Relaxed crystal structures

Y3Ge5 (Fdd2), relaxed in PBEsol:
{"group": "Fdd2", "cell": {"a": 5.7, "b": 17.138, "c": 13.608}, "sites": [["Y", "8a", 0, 0, 0], ["Y", "16b", 0.0145, 0.1683, 0.5074], ["Ge", "8a", 0, 0, 0.4504], ["Ge", "16b", -0.0006, 0.1632, 0.0871], ["Ge", "16b", 0.0607, 0.1849, 0.9038]]}
